Relaxed structures from a DFT study of interstitial N at the coincidence interface of tetragonal WSi2(110) with Ta-terminated WC-type TaN(0001)

They can include metastable forms and reference structures, such as a clean host or a free molecule. Learned potentials proposed many of the starting structures, and made any amorphous part.

A slab (N28Si48Ta36W24), relaxed in r2SCAN with the first 30 atoms held:
136
Lattice="9.0291 0 0 4.4596 7.8509 0 0 0 35.37" pbc="T T F"
N 3.087 0.066 13.647
N 4.555 2.67 13.633
N 7.56 2.696 13.634
N 5.983 5.327 13.565
N 9.033 5.284 13.633
N 0.057 0.073 13.676
N 6.062 0.069 13.683
N 1.55 2.692 13.656
N 3.017 5.288 13.671
Ta 4.52 4.399 15.024
Ta 7.423 4.5 14.988
Ta 6.052 7.072 15.049
Ta 6.108 1.781 15.085
Ta 9.1 1.89 15.107
Ta 10.508 4.349 15.133
Ta 9.045 6.99 15.101
Ta 3.102 1.817 15.178
Ta 12.052 7.009 15.187
Si 5.632 5.585 17.247
Si 7.836 1.638 17.416
Si 10.167 2.918 17.395
Si 5.564 3.06 17.352
Si 10.132 5.704 17.4
Si 7.736 6.951 17.38
W 1.064 0.369 17.514
W 5.571 0.404 17.495
W 7.966 4.25 17.503
W 3.317 4.338 17.486
Si 3.318 1.665 17.698
Si 12.384 6.914 17.69
N 3.066 0.072 5.372
Ta 3.048 1.777 6.451
Ta 6.081 1.826 6.524
Ta 9.049 1.827 6.527
Ta 4.546 4.425 6.504
Ta 7.548 4.404 6.518
Ta 10.547 4.427 6.509
Ta 6.047 7.066 6.451
Ta 8.999 7.068 6.451
Ta 12.041 7.061 6.511
N 0.04 0.068 7.975
N 3.06 0.07 7.996
N 6.076 0.067 7.974
N 1.533 2.692 7.975
N 4.548 2.691 7.97
N 7.556 2.684 7.969
N 3.019 5.305 7.967
N 6.026 5.299 7.965
N 9.048 5.298 7.97
Ta 3.046 1.816 9.36
Ta 6.052 1.81 9.362
Ta 9.069 1.811 9.367
Ta 4.53 4.43 9.35
Ta 7.542 4.434 9.352
Ta 10.552 4.43 9.361
Ta 6.015 7.047 9.353
Ta 9.033 7.046 9.358
Ta 12.037 7.047 9.366
N 0.043 0.068 10.807
N 3.061 0.074 10.8
N 6.071 0.064 10.808
N 1.541 2.682 10.812
N 4.539 2.678 10.798
N 7.556 2.681 10.797
N 3.016 5.309 10.807
N 6.027 5.307 10.781
N 9.045 5.305 10.796
Ta 3.053 1.81 12.243
Ta 6.062 1.811 12.227
Ta 9.066 1.81 12.241
Ta 4.524 4.433 12.203
Ta 7.534 4.431 12.198
Ta 10.551 4.431 12.241
Ta 9.032 7.042 12.23
Ta 6.014 7.054 12.211
Ta 12.038 7.048 12.255
Si 6.729 1.046 19.737
W 4.482 2.364 19.749
Si 2.205 3.664 19.737
Si 6.735 3.662 19.701
Si 4.465 4.967 19.725
Si 8.973 4.962 19.728
W 6.709 6.268 19.737
Si 8.944 7.581 19.74
Si 2.201 1.027 19.799
W 8.991 2.338 19.753
W 11.204 6.274 19.762
Si 4.453 7.586 19.8
W 1.099 0.387 22.029
W 5.609 0.392 22.013
Si 3.358 1.707 22.027
Si 7.865 1.707 22.014
Si 5.596 3.008 22.029
Si 10.099 3.006 22.017
W 3.331 4.318 22.01
W 7.843 4.316 22.009
Si 5.588 5.623 22.017
Si 10.092 5.625 22.036
Si 7.816 6.922 22.011
Si 12.327 6.927 22.032
Si 2.218 1.046 24.301
Si 6.731 1.046 24.294
W 4.469 2.357 24.278
W 8.983 2.356 24.276
Si 2.207 3.668 24.295
Si 6.723 3.668 24.295
Si 4.447 4.971 24.293
Si 8.958 4.969 24.296
W 6.699 6.282 24.277
W 11.212 6.281 24.281
Si 4.435 7.591 24.303
Si 8.95 7.593 24.294
W 1.095 0.395 26.532
W 5.609 0.395 26.529
W 3.325 4.321 26.529
W 7.839 4.32 26.531
Si 3.351 1.709 26.584
Si 7.865 1.708 26.583
Si 5.584 3.008 26.583
Si 10.098 3.008 26.583
Si 5.581 5.633 26.583
Si 10.094 5.633 26.584
Si 7.813 6.933 26.584
Si 12.327 6.933 26.585
W 4.467 2.358 28.712
W 8.981 2.359 28.712
W 6.696 6.284 28.712
W 11.21 6.284 28.712
Si 2.182 1.029 28.871
Si 6.696 1.029 28.868
Si 2.237 3.688 28.868
Si 6.751 3.688 28.87
Si 4.411 4.954 28.868
Si 8.926 4.954 28.871
Si 4.467 7.614 28.871
Si 8.982 7.614 28.868

A slab (N28Si48Ta36W24), relaxed in r2SCAN with the first 30 atoms held:
136
Lattice="9.0291 0 0 4.4596 7.8509 0 0 0 35.37" pbc="T T F"
N 3.087 0.066 13.647
N 4.555 2.67 13.633
N 7.56 2.696 13.634
N 5.983 5.327 13.565
N 9.033 5.284 13.633
N 0.057 0.073 13.676
N 6.062 0.069 13.683
N 1.55 2.692 13.656
N 3.017 5.288 13.671
Ta 4.52 4.399 15.024
Ta 7.423 4.5 14.988
Ta 6.052 7.072 15.049
Ta 6.108 1.781 15.085
Ta 9.1 1.89 15.107
Ta 10.508 4.349 15.133
Ta 9.045 6.99 15.101
Ta 3.102 1.817 15.178
Ta 12.052 7.009 15.187
Si 5.632 5.585 17.247
Si 7.836 1.638 17.416
Si 10.167 2.918 17.395
Si 5.564 3.06 17.352
Si 10.132 5.704 17.4
Si 7.736 6.951 17.38
W 1.064 0.369 17.514
W 5.571 0.404 17.495
W 7.966 4.25 17.503
W 3.317 4.338 17.486
Si 3.318 1.665 17.698
Si 12.384 6.914 17.69
N 4.366 0.831 5.588
Ta 6.12 1.848 6.446
Ta 9.081 1.822 6.512
Ta 3.05 1.979 6.454
Ta 7.559 4.439 6.504
Ta 4.559 4.514 6.527
Ta 10.591 4.452 6.516
Ta 5.992 7.033 6.519
Ta 9.178 6.969 6.452
Ta 12.123 7.032 6.535
N 6.09 0.048 7.961
N 0.057 0.072 7.99
N 3.033 0.055 7.982
N 4.538 2.711 7.957
N 7.557 2.685 7.951
N 10.535 2.696 7.987
N 3.031 5.311 7.99
N 6.038 5.312 7.981
N 9.037 5.274 7.981
Ta 3.044 1.809 9.346
Ta 6.054 1.811 9.341
Ta 9.025 7.047 9.343
Ta 9.064 1.813 9.369
Ta 4.532 4.43 9.366
Ta 7.541 4.429 9.355
Ta 10.548 4.428 9.372
Ta 12.038 7.049 9.382
Ta 6.029 7.055 9.363
N 0.044 0.071 10.814
N 3.066 0.076 10.792
N 6.069 0.069 10.799
N 1.54 2.681 10.811
N 4.543 2.675 10.789
N 7.554 2.68 10.79
N 3.016 5.309 10.812
N 6.031 5.306 10.788
N 9.044 5.305 10.795
Ta 3.054 1.811 12.24
Ta 6.062 1.812 12.222
Ta 9.066 1.811 12.242
Ta 4.525 4.432 12.207
Ta 7.535 4.431 12.199
Ta 10.551 4.432 12.244
Ta 9.033 7.043 12.227
Ta 6.015 7.055 12.215
Ta 12.038 7.049 12.259
Si 6.732 1.042 19.737
W 4.485 2.361 19.749
Si 2.208 3.661 19.737
Si 6.737 3.659 19.701
Si 4.467 4.964 19.725
Si 8.975 4.958 19.728
W 6.712 6.264 19.737
Si 8.946 7.578 19.741
Si 2.203 1.023 19.799
W 8.993 2.334 19.753
W 11.207 6.27 19.761
Si 4.456 7.582 19.799
W 1.103 0.379 22.029
W 5.613 0.385 22.013
Si 3.362 1.7 22.027
Si 7.87 1.7 22.014
Si 5.6 3 22.03
Si 10.104 2.999 22.017
W 3.335 4.311 22.01
W 7.848 4.308 22.009
Si 5.593 5.616 22.016
Si 10.096 5.618 22.036
Si 7.82 6.914 22.011
Si 12.332 6.92 22.032
Si 2.224 1.035 24.301
Si 6.737 1.035 24.294
W 4.475 2.346 24.278
W 8.989 2.345 24.276
Si 2.213 3.657 24.295
Si 6.729 3.657 24.295
Si 4.453 4.96 24.293
Si 8.965 4.959 24.296
W 6.705 6.271 24.277
W 11.218 6.27 24.281
Si 4.441 7.581 24.303
Si 8.956 7.582 24.294
W 1.102 0.383 26.532
W 5.617 0.383 26.529
W 3.333 4.308 26.53
W 7.847 4.308 26.531
Si 3.359 1.696 26.585
Si 7.873 1.696 26.583
Si 5.591 2.996 26.583
Si 10.105 2.995 26.583
Si 5.589 5.621 26.583
Si 10.102 5.621 26.584
Si 7.82 6.92 26.584
Si 12.335 6.92 26.585
W 4.475 2.345 28.712
W 8.989 2.345 28.712
W 6.704 6.271 28.712
W 11.218 6.27 28.712
Si 2.19 1.016 28.871
Si 6.704 1.015 28.868
Si 2.245 3.675 28.868
Si 6.76 3.675 28.87
Si 4.42 4.941 28.868
Si 8.934 4.941 28.871
Si 4.475 7.601 28.871
Si 8.99 7.601 28.868

A slab (N28Si48Ta36W24), relaxed in r2SCAN with the first 30 atoms held:
136
Lattice="9.0291 0 0 4.4596 7.8509 0 0 0 35.37" pbc="T T F"
N 3.087 0.066 13.647
N 4.555 2.67 13.633
N 7.56 2.696 13.634
N 5.983 5.327 13.565
N 9.033 5.284 13.633
N 0.057 0.073 13.676
N 6.062 0.069 13.683
N 1.55 2.692 13.656
N 3.017 5.288 13.671
Ta 4.52 4.399 15.024
Ta 7.423 4.5 14.988
Ta 6.052 7.072 15.049
Ta 6.108 1.781 15.085
Ta 9.1 1.89 15.107
Ta 10.508 4.349 15.133
Ta 9.045 6.99 15.101
Ta 3.102 1.817 15.178
Ta 12.052 7.009 15.187
Si 5.632 5.585 17.247
Si 7.836 1.638 17.416
Si 10.167 2.918 17.395
Si 5.564 3.06 17.352
Si 10.132 5.704 17.4
Si 7.736 6.951 17.38
W 1.064 0.369 17.514
W 5.571 0.404 17.495
W 7.966 4.25 17.503
W 3.317 4.338 17.486
Si 3.318 1.665 17.698
Si 12.384 6.914 17.69
Ta 3.048 1.815 6.507
Ta 6.058 1.813 6.505
Ta 9.068 1.814 6.508
Ta 4.533 4.432 6.502
Ta 7.545 4.431 6.5
Ta 10.555 4.432 6.508
Ta 9.032 7.049 6.506
Ta 12.04 7.049 6.509
Ta 6.021 7.05 6.503
N 0.047 0.07 7.974
N 3.06 0.07 7.971
N 6.07 0.068 7.974
N 1.536 2.686 7.975
N 4.545 2.684 7.97
N 7.556 2.684 7.97
N 3.02 5.305 7.973
N 6.031 5.304 7.964
N 9.044 5.304 7.97
Ta 7.542 4.43 9.348
Ta 3.046 1.812 9.363
Ta 6.055 1.812 9.359
Ta 9.066 1.813 9.363
Ta 4.53 4.43 9.351
Ta 10.552 4.43 9.363
Ta 6.018 7.049 9.354
Ta 9.03 7.048 9.361
Ta 12.037 7.048 9.368
N 0.042 0.069 10.807
N 3.061 0.074 10.802
N 6.072 0.065 10.808
N 1.539 2.682 10.812
N 4.541 2.679 10.798
N 7.556 2.681 10.795
N 3.016 5.309 10.805
N 6.028 5.305 10.781
N 9.045 5.303 10.796
Ta 3.053 1.81 12.245
Ta 6.063 1.812 12.227
Ta 9.066 1.811 12.241
Ta 4.524 4.433 12.204
Ta 7.535 4.431 12.198
Ta 10.55 4.431 12.242
Ta 9.032 7.042 12.232
Ta 6.013 7.054 12.212
Ta 12.038 7.048 12.255
Si 6.732 1.041 19.737
W 4.484 2.36 19.75
Si 2.208 3.66 19.737
Si 6.737 3.658 19.701
Si 4.467 4.963 19.725
Si 8.975 4.958 19.728
W 6.711 6.264 19.738
Si 8.946 7.577 19.74
Si 2.203 1.022 19.799
W 8.993 2.333 19.754
W 11.206 6.27 19.762
Si 4.456 7.582 19.799
W 1.103 0.377 22.031
W 5.613 0.383 22.015
Si 3.363 1.699 22.027
Si 7.871 1.698 22.014
Si 5.6 2.999 22.029
Si 10.104 2.997 22.017
W 3.336 4.31 22.01
W 7.847 4.306 22.009
Si 5.592 5.613 22.016
Si 10.096 5.616 22.036
Si 7.819 6.912 22.011
Si 12.331 6.917 22.032
Si 2.225 1.032 24.299
Si 6.736 1.033 24.289
W 4.474 2.348 24.282
W 8.989 2.346 24.278
Si 2.216 3.656 24.293
Si 6.731 3.655 24.299
Si 4.45 4.957 24.297
Si 8.961 4.954 24.294
W 6.705 6.263 24.281
W 11.217 6.264 24.283
Si 4.442 7.577 24.297
Si 8.954 7.579 24.292
W 1.111 0.376 26.522
W 5.608 0.383 26.52
W 3.336 4.314 26.55
Si 3.354 1.695 26.586
Si 7.882 1.681 26.573
Si 5.596 2.984 26.579
Si 10.116 2.995 26.579
W 7.842 4.295 26.55
Si 5.583 5.626 26.579
Si 10.09 5.614 26.579
Si 7.824 6.915 26.585
Si 12.325 6.928 26.575
W 9.049 2.31 28.707
W 4.505 2.371 28.722
W 6.673 6.239 28.722
W 11.158 6.299 28.707
Si 2.241 0.983 28.84
Si 8.937 7.626 28.838
Si 6.716 0.996 28.86
Si 6.926 3.502 28.856
Si 2.22 3.682 28.923
Si 8.958 4.928 28.925
Si 4.252 5.107 28.856
Si 4.462 7.613 28.862
N 5.589 4.304 29.624

A slab (N28Si48Ta36W24), relaxed in r2SCAN with the first 30 atoms held:
136
Lattice="9.0291 0 0 4.4596 7.8509 0 0 0 35.37" pbc="T T F"
N 3.087 0.066 13.647
N 4.555 2.67 13.633
N 7.56 2.696 13.634
N 5.983 5.327 13.565
N 9.033 5.284 13.633
N 0.057 0.073 13.676
N 6.062 0.069 13.683
N 1.55 2.692 13.656
N 3.017 5.288 13.671
Ta 4.52 4.399 15.024
Ta 7.423 4.5 14.988
Ta 6.052 7.072 15.049
Ta 6.108 1.781 15.085
Ta 9.1 1.89 15.107
Ta 10.508 4.349 15.133
Ta 9.045 6.99 15.101
Ta 3.102 1.817 15.178
Ta 12.052 7.009 15.187
Si 5.632 5.585 17.247
Si 7.836 1.638 17.416
Si 10.167 2.918 17.395
Si 5.564 3.06 17.352
Si 10.132 5.704 17.4
Si 7.736 6.951 17.38
W 1.064 0.369 17.514
W 5.571 0.404 17.495
W 7.966 4.25 17.503
W 3.317 4.338 17.486
Si 3.318 1.665 17.698
Si 12.384 6.914 17.69
Ta 3.048 1.815 6.507
Ta 6.058 1.813 6.505
Ta 9.068 1.814 6.508
Ta 4.533 4.432 6.502
Ta 7.545 4.431 6.5
Ta 10.555 4.432 6.508
Ta 9.032 7.049 6.506
Ta 12.04 7.049 6.509
Ta 6.021 7.05 6.503
N 0.047 0.07 7.974
N 3.06 0.07 7.971
N 6.07 0.068 7.974
N 1.536 2.686 7.975
N 4.545 2.684 7.97
N 7.556 2.684 7.97
N 3.02 5.305 7.973
N 6.031 5.304 7.964
N 9.044 5.304 7.97
Ta 7.542 4.43 9.348
Ta 3.046 1.812 9.363
Ta 6.055 1.812 9.359
Ta 9.066 1.813 9.363
Ta 4.53 4.43 9.351
Ta 10.552 4.43 9.363
Ta 6.018 7.049 9.354
Ta 9.03 7.048 9.361
Ta 12.037 7.048 9.368
N 0.042 0.069 10.807
N 3.061 0.074 10.802
N 6.072 0.065 10.808
N 1.539 2.682 10.812
N 4.541 2.679 10.798
N 7.556 2.681 10.795
N 3.016 5.309 10.805
N 6.028 5.305 10.781
N 9.045 5.303 10.796
Ta 3.053 1.81 12.245
Ta 6.063 1.812 12.227
Ta 9.066 1.811 12.241
Ta 4.524 4.433 12.204
Ta 7.535 4.431 12.198
Ta 10.55 4.431 12.242
Ta 9.032 7.042 12.232
Ta 6.013 7.054 12.212
Ta 12.038 7.048 12.255
Si 6.731 1.042 19.737
W 4.483 2.361 19.75
Si 2.207 3.661 19.737
Si 6.736 3.659 19.701
Si 4.466 4.964 19.725
Si 8.974 4.959 19.728
W 6.711 6.264 19.738
Si 8.945 7.578 19.74
Si 2.202 1.024 19.799
W 8.992 2.335 19.754
W 11.206 6.271 19.762
Si 4.455 7.583 19.799
W 1.101 0.38 22.029
W 5.612 0.385 22.015
Si 3.36 1.7 22.027
Si 7.869 1.701 22.014
Si 5.597 3.001 22.029
Si 10.102 2.999 22.017
W 3.334 4.312 22.01
W 7.846 4.309 22.011
Si 5.59 5.617 22.016
Si 10.096 5.619 22.037
Si 7.817 6.915 22.011
Si 12.331 6.92 22.032
Si 2.219 1.034 24.299
Si 6.734 1.035 24.289
W 4.47 2.349 24.28
W 8.99 2.345 24.278
Si 2.214 3.66 24.293
Si 6.727 3.659 24.29
Si 4.449 4.959 24.297
Si 8.963 4.96 24.294
W 6.699 6.275 24.281
W 11.219 6.268 24.285
Si 4.44 7.583 24.306
Si 8.953 7.582 24.292
W 5.612 0.374 26.52
W 3.34 4.309 26.55
W 7.845 4.318 26.521
W 1.089 0.385 26.551
Si 3.348 1.689 26.58
Si 7.865 1.71 26.573
Si 5.593 2.983 26.573
Si 10.111 3.005 26.579
Si 5.59 5.614 26.579
Si 10.098 5.617 26.585
Si 7.818 6.926 26.585
Si 12.327 6.93 26.581
W 4.47 2.279 28.707
W 8.988 2.414 28.707
W 6.661 6.259 28.723
W 11.255 6.284 28.722
Si 8.931 5.001 28.839
Si 8.986 7.543 28.838
Si 2.191 1.043 28.925
Si 6.693 1.035 28.859
Si 2.238 3.651 28.923
Si 6.764 3.658 28.861
Si 4.481 4.714 28.856
Si 13.438 7.83 28.858
N 4.442 6.272 29.625

A slab (N28Si48Ta36W24), relaxed in r2SCAN with the first 30 atoms held:
136
Lattice="9.0291 0 0 4.4596 7.8509 0 0 0 35.37" pbc="T T F"
N 3.087 0.066 13.647
N 4.555 2.67 13.633
N 7.56 2.696 13.634
N 5.983 5.327 13.565
N 9.033 5.284 13.633
N 0.057 0.073 13.676
N 6.062 0.069 13.683
N 1.55 2.692 13.656
N 3.017 5.288 13.671
Ta 4.52 4.399 15.024
Ta 7.423 4.5 14.988
Ta 6.052 7.072 15.049
Ta 6.108 1.781 15.085
Ta 9.1 1.89 15.107
Ta 10.508 4.349 15.133
Ta 9.045 6.99 15.101
Ta 3.102 1.817 15.178
Ta 12.052 7.009 15.187
Si 5.632 5.585 17.247
Si 7.836 1.638 17.416
Si 10.167 2.918 17.395
Si 5.564 3.06 17.352
Si 10.132 5.704 17.4
Si 7.736 6.951 17.38
W 1.064 0.369 17.514
W 5.571 0.404 17.495
W 7.966 4.25 17.503
W 3.317 4.338 17.486
Si 3.318 1.665 17.698
Si 12.384 6.914 17.69
Ta 3.048 1.815 6.507
Ta 6.058 1.813 6.505
Ta 9.068 1.814 6.508
Ta 4.533 4.432 6.502
Ta 7.545 4.431 6.5
Ta 10.555 4.432 6.508
Ta 9.032 7.049 6.506
Ta 12.04 7.049 6.509
Ta 6.021 7.05 6.503
N 0.047 0.07 7.974
N 3.06 0.07 7.971
N 6.07 0.068 7.974
N 1.536 2.686 7.975
N 4.545 2.684 7.97
N 7.556 2.684 7.97
N 3.02 5.305 7.973
N 6.031 5.304 7.964
N 9.044 5.304 7.97
Ta 7.542 4.43 9.348
Ta 3.046 1.812 9.363
Ta 6.055 1.812 9.359
Ta 9.066 1.813 9.363
Ta 4.53 4.43 9.351
Ta 10.552 4.43 9.363
Ta 6.018 7.049 9.354
Ta 9.03 7.048 9.361
Ta 12.037 7.048 9.367
N 0.042 0.069 10.807
N 3.061 0.074 10.801
N 6.072 0.065 10.808
N 1.539 2.682 10.812
N 4.541 2.679 10.798
N 7.556 2.681 10.795
N 3.016 5.309 10.805
N 6.028 5.305 10.781
N 9.045 5.303 10.796
Ta 3.053 1.81 12.245
Ta 6.062 1.811 12.227
Ta 9.066 1.81 12.241
Ta 4.524 4.433 12.204
Ta 7.535 4.431 12.198
Ta 10.55 4.431 12.241
Ta 9.032 7.042 12.232
Ta 6.013 7.054 12.212
Ta 12.038 7.048 12.255
Si 6.733 1.04 19.738
W 4.486 2.359 19.749
Si 2.209 3.659 19.738
Si 6.739 3.656 19.701
Si 4.468 4.962 19.726
Si 8.976 4.956 19.727
W 6.713 6.262 19.737
Si 8.947 7.576 19.741
Si 2.205 1.021 19.799
W 8.994 2.332 19.753
W 11.208 6.267 19.76
Si 4.457 7.58 19.799
W 1.107 0.376 22.028
W 5.616 0.38 22.012
Si 3.366 1.696 22.029
Si 7.871 1.695 22.016
Si 5.601 2.995 22.031
Si 10.105 2.994 22.016
W 3.337 4.308 22.011
W 7.849 4.304 22.009
Si 5.596 5.613 22.015
Si 10.099 5.614 22.033
Si 7.824 6.911 22.012
Si 12.334 6.916 22.03
Si 2.228 1.031 24.301
Si 6.733 1.026 24.303
W 4.479 2.341 24.279
W 8.989 2.338 24.277
Si 2.213 3.649 24.293
Si 6.731 3.652 24.295
Si 4.459 4.956 24.291
Si 8.969 4.954 24.289
W 6.712 6.268 24.278
W 11.222 6.263 24.277
Si 4.443 7.574 24.296
Si 8.966 7.58 24.302
W 1.102 0.38 26.524
W 3.336 4.302 26.518
W 7.849 4.307 26.523
W 5.614 0.387 26.562
Si 3.353 1.69 26.585
Si 7.861 1.691 26.581
Si 5.6 2.998 26.583
Si 10.103 2.99 26.587
Si 5.594 5.621 26.586
Si 10.098 5.616 26.568
Si 7.831 6.928 26.581
Si 12.341 6.921 26.57
W 8.938 2.323 28.715
W 11.281 6.163 28.68
W 6.749 6.304 28.716
Si 2.136 1.048 28.843
W 4.482 2.334 28.754
Si 6.758 3.738 28.842
Si 2.263 3.625 28.863
Si 4.454 4.901 28.863
Si 8.972 4.887 28.869
Si 4.503 7.541 28.869
Si 6.828 0.852 29.025
Si 9.07 7.411 29.027
N 5.257 1 29.978
